Relaxed structures: I-42m Cu2CdGeSe4(001) on Fm-3m LiI(100)

1 cell of Cu2CdGeSe4(001) on 2 of LiI(100), with [100] along [001]; the film is strained by +3.8% and +3.8% in the plane and −5.5% along its normal. The learned potential PET-MAD placed the film on the substrate, for up to three pairs of terminations. DFT then relaxed up to 6 Å on each side of the interface, with the rest of the substrate held and the rest of the film rigid, and the same atoms of each slab alone.

The interface (4 Cd, 8 Cu, 4 Ge, 14 I, 14 Li and 16 Se atoms), relaxed in r2SCAN+rVV10:
60
Lattice="4.2215 4.2215 0 -4.2215 4.2215 0 0 0 53.76" pbc="T T F"
I -2.106 2.107 7.375
I -2.106 6.328 7.375
Li -4.216 4.223 7.641
Li 0.005 4.223 7.641
Li -2.097 2.118 10.303
Li -2.097 6.339 10.303
I -4.218 4.219 10.435
I 0.003 4.219 10.435
Li 0 0 13.353
I -2.111 2.111 13.353
I 2.111 2.111 13.353
Li 0 4.221 13.353
I 0 0 16.338
Li -2.111 2.111 16.338
Li 2.111 2.111 16.338
I 0 4.221 16.338
Li 0 0 19.323
I -2.111 2.111 19.323
I 2.111 2.111 19.323
Li 0 4.221 19.323
Li -2.079 2.091 22.259
Li 2.075 2.135 22.257
I -0.017 4.242 22.27
I 0.017 8.422 22.27
I 2.069 2.189 25.204
Li -4.084 4.104 25.18
Li -0.156 4.348 25.168
I 2.153 6.258 25.201
Cu 0.016 2.115 27.168
Se -4.067 4.125 27.884
Se -0.145 4.325 27.879
Ge -2.102 4.217 29.255
Cd 2.115 4.218 29.315
Se -2.096 2.299 30.721
Se -2.107 6.136 30.719
Cu 0.007 2.106 31.886
Cu 0.008 6.329 31.863
Se 0.183 4.219 33.047
Se 4.055 4.218 33.05
Cd -2.103 4.21 34.484
Ge 2.118 4.214 34.485
Se 2.115 2.276 35.919
Se 2.118 6.149 35.923
Cu 0.005 2.107 37.094
Cu 0.004 6.328 37.092
Se -4.038 4.219 38.263
Se -0.167 4.218 38.266
Ge -2.103 4.214 39.701
Cd 2.119 4.21 39.7
Se -2.106 2.276 41.135
Se -2.104 6.149 41.139
Cu 0.004 2.106 42.308
Cu 0.005 6.329 42.31
Se 0.18 4.221 43.466
Se 4.056 4.217 43.47
Ge 2.116 4.214 44.908
Cd -2.102 4.214 44.961
Se 1.996 2.316 46.374
Se 2.245 6.113 46.372
Cu 0.01 6.322 46.385

The strained slab of I-42m Cu2CdGeSe4(001) alone (4 Cd, 8 Cu, 4 Ge and 16 Se atoms), relaxed in r2SCAN+rVV10:
32
Lattice="4.2215 4.2215 0 -4.2215 4.2215 0 0 0 32" pbc="T T F"
Cu 0.011 2.113 6.706
Se -3.998 4.1 6.719
Se -0.203 4.347 6.719
Cd 2.121 4.217 8.129
Ge -2.1 4.218 8.187
Se -2.098 2.279 9.626
Se -2.104 6.157 9.627
Cu 0.008 2.107 10.789
Cu 0.011 6.331 10.78
Se 0.183 4.219 11.956
Se 4.055 4.218 11.958
Cd -2.103 4.21 13.393
Ge 2.118 4.214 13.393
Se 2.115 2.276 14.827
Se 2.118 6.149 14.831
Cu 0.005 2.107 16.002
Cu 0.004 6.328 16.001
Se -4.038 4.219 17.172
Se -0.167 4.218 17.174
Ge -2.103 4.214 18.61
Cd 2.119 4.21 18.609
Se -2.106 2.276 20.044
Se -2.104 6.149 20.048
Cu 0.004 2.106 21.217
Cu 0.005 6.329 21.219
Se 0.18 4.221 22.374
Se 4.056 4.217 22.379
Ge 2.116 4.214 23.817
Cd -2.102 4.214 23.87
Se 1.996 2.316 25.283
Se 2.245 6.113 25.281
Cu 0.01 6.322 25.294
